Relaxed structures: Au(111) on K-ended KMgF3(001) (cubic perovskite structure)

The metal film is strained to fit the substrate, and the learned potential PET-MAD placed it. DFT then relaxed the substrate's upper half and the film's two nearest planes, with the rest of the film rigid.

The strained film alone (52 Au atoms), relaxed in r2SCAN+rVV10:
52
Lattice="-7.9243 0 0 -3.9621 -11.8864 0 0 0 31.5764" pbc="T T F"
Au -6.993 -11.718 18.642
Au -4.253 -10.802 18.639
Au -9.434 -9.886 18.638
Au -6.689 -8.974 18.637
Au -3.946 -8.059 18.646
Au -9.126 -7.143 18.638
Au -6.382 -6.231 18.638
Au -3.637 -5.316 18.637
Au -8.818 -4.4 18.641
Au -6.074 -3.487 18.637
Au -3.333 -2.575 18.636
Au -0.592 -1.658 18.635
Au -5.773 -0.743 18.637
Au -8.609 -11.329 21.03
Au -5.865 -10.415 21.031
Au -11.044 -9.503 21.03
Au -8.303 -8.587 21.032
Au -5.561 -7.671 21.03
Au -2.816 -6.759 21.03
Au -7.995 -5.845 21.031
Au -5.254 -4.929 21.03
Au -2.511 -4.016 21.031
Au -7.691 -3.102 21.029
Au -4.948 -2.186 21.03
Au -2.206 -1.272 21.031
Au -7.389 -0.359 21.03
Au -5.042 -11.829 23.376
Au -10.223 -10.914 23.376
Au -7.48 -10 23.376
Au -4.737 -9.086 23.376
Au -9.918 -8.171 23.376
Au -7.175 -7.257 23.376
Au -4.432 -6.343 23.376
Au -9.614 -5.428 23.376
Au -6.871 -4.514 23.376
Au -4.128 -3.6 23.376
Au -1.385 -2.685 23.376
Au -6.566 -1.771 23.376
Au -3.823 -0.857 23.376
Au -6.769 -11.524 25.744
Au -4.026 -10.61 25.744
Au -9.207 -9.695 25.744
Au -6.464 -8.781 25.744
Au -3.721 -7.867 25.744
Au -8.902 -6.952 25.744
Au -6.159 -6.038 25.744
Au -3.416 -5.124 25.744
Au -8.598 -4.209 25.744
Au -5.855 -3.295 25.744
Au -3.112 -2.381 25.744
Au -8.293 -1.466 25.744
Au -5.55 -0.552 25.744

The substrate's slab alone (54 F, 18 K and 18 Mg atoms), relaxed in r2SCAN+rVV10:
90
Lattice="-7.9243 0 0 -3.9621 -11.8864 0 0 0 31.5764" pbc="T T F"
F -7.924 -9.905 5.5
F -3.962 -9.905 5.5
F -9.905 -7.924 5.5
F -5.943 -7.924 5.5
F -7.924 -5.943 5.5
F -3.962 -5.943 5.5
F -5.943 -3.962 5.5
F -1.981 -3.962 5.5
F -7.924 -1.981 5.5
F -3.962 -1.981 5.5
F -5.943 0 5.5
F -1.981 0 5.5
Mg -9.905 -9.905 5.614
Mg -5.943 -9.905 5.614
Mg -5.943 -5.943 5.614
Mg -1.981 -5.943 5.614
Mg -5.943 -1.981 5.614
Mg -1.981 -1.981 5.614
F -9.905 -9.905 7.549
F -5.943 -9.905 7.549
K -7.924 -7.924 7.501
K -3.962 -7.924 7.501
F -5.943 -5.943 7.549
F -1.981 -5.943 7.549
K -7.924 -3.962 7.501
K -3.962 -3.962 7.501
F -5.943 -1.981 7.549
F -1.981 -1.981 7.549
K -3.962 0 7.501
K 0 0 7.501
Mg -9.905 -9.905 9.528
F -7.924 -9.905 9.528
Mg -5.943 -9.905 9.528
F -3.962 -9.905 9.528
F -9.905 -7.924 9.528
F -5.943 -7.924 9.528
F -7.924 -5.943 9.528
Mg -5.943 -5.943 9.528
F -3.962 -5.943 9.528
Mg -1.981 -5.943 9.528
F -5.943 -3.962 9.528
F -1.981 -3.962 9.528
F -7.924 -1.981 9.528
Mg -5.943 -1.981 9.528
F -3.962 -1.981 9.528
Mg -1.981 -1.981 9.528
F -5.943 0 9.528
F -1.981 0 9.528
F -9.905 -9.905 11.509
F -5.943 -9.905 11.509
K -7.924 -7.924 11.509
K -3.962 -7.924 11.509
F -5.943 -5.943 11.509
F -1.981 -5.943 11.509
K -7.924 -3.962 11.509
K -3.962 -3.962 11.509
F -5.943 -1.981 11.509
F -1.981 -1.981 11.509
K -3.962 0 11.509
K 0 0 11.509
Mg -9.905 -9.905 13.509
F -7.924 -9.905 13.48
Mg -5.943 -9.905 13.509
F -3.962 -9.905 13.48
F -9.905 -7.924 13.48
F -5.943 -7.924 13.48
F -7.924 -5.943 13.48
Mg -5.943 -5.943 13.509
F -3.962 -5.943 13.48
Mg -1.981 -5.943 13.509
F -5.943 -3.962 13.48
F -1.981 -3.962 13.48
F -7.924 -1.981 13.48
Mg -5.943 -1.981 13.509
F -3.962 -1.981 13.48
Mg -1.981 -1.981 13.509
F -5.943 0 13.48
F -1.981 0 13.48
K -7.924 -7.924 15.407
K -3.962 -7.924 15.407
K -7.924 -3.962 15.407
K -3.962 -3.962 15.407
K -3.962 0 15.407
K 0 0 15.407
F -9.905 -9.905 15.474
F -5.943 -9.905 15.474
F -5.943 -5.943 15.474
F -1.981 -5.943 15.474
F -5.943 -1.981 15.474
F -1.981 -1.981 15.474

The strained film alone (52 Au atoms), relaxed in r2SCAN+rVV10:
52
Lattice="-7.9243 0 0 -3.9621 -11.8864 0 0 0 31.5764" pbc="T T F"
Au -7.012 -11.724 17.721
Au -4.269 -10.81 17.721
Au -9.45 -9.896 17.721
Au -6.707 -8.981 17.721
Au -3.964 -8.067 17.721
Au -9.145 -7.152 17.721
Au -6.402 -6.238 17.721
Au -3.659 -5.324 17.721
Au -8.84 -4.41 17.721
Au -6.097 -3.495 17.721
Au -3.354 -2.581 17.721
Au -0.611 -1.667 17.721
Au -5.793 -0.752 17.721
Au -8.672 -11.396 20.128
Au -5.929 -10.482 20.128
Au -11.11 -9.568 20.128
Au -8.367 -8.653 20.128
Au -5.624 -7.739 20.128
Au -2.881 -6.824 20.128
Au -8.062 -5.91 20.128
Au -5.319 -4.996 20.128
Au -2.576 -4.081 20.128
Au -7.758 -3.167 20.128
Au -5.015 -2.253 20.128
Au -2.272 -1.338 20.128
Au -7.453 -0.424 20.128
Au -10.349 -11.023 22.474
Au -7.606 -10.109 22.474
Au -4.863 -9.195 22.474
Au -10.044 -8.28 22.474
Au -7.301 -7.366 22.474
Au -4.558 -6.452 22.474
Au -9.739 -5.537 22.474
Au -6.996 -4.623 22.474
Au -4.253 -3.709 22.474
Au -1.51 -2.794 22.474
Au -6.692 -1.88 22.474
Au -3.949 -0.966 22.474
Au -1.206 -0.051 22.474
Au -6.895 -11.633 24.842
Au -4.152 -10.719 24.842
Au -9.333 -9.804 24.842
Au -6.59 -8.89 24.842
Au -3.847 -7.976 24.842
Au -9.028 -7.061 24.842
Au -6.285 -6.147 24.842
Au -3.542 -5.232 24.842
Au -8.723 -4.318 24.842
Au -5.981 -3.404 24.842
Au -3.238 -2.489 24.842
Au -8.419 -1.575 24.842
Au -5.676 -0.661 24.842
